Relaxed surfaces of ZrC4Al4 (P-3m1)

Miller indices refer to the conventional cell with roughly a = 3.3 Å, c = 10.9 Å. A slab's termination, or an adsorbate's site, needn't be the most stable one. Unless it was free, the lattice is the bulk crystal's, which may come from another functional.

A (0001) slab (4 Al, 4 C and 1 Zr atoms), relaxed in r2SCAN:
9
Lattice="3.3467 0 0 -1.6734 2.8983 0 0 0 24.1293" pbc="T T F"
Al 1.673 0.966 7.6
C 0 1.932 7.804
Al 0 1.932 9.756
C 1.673 0.966 10.685
Zr 0 0 12.065
C 0 1.932 13.444
Al 1.673 0.966 14.373
C 1.673 0.966 16.326
Al 0 1.932 16.529
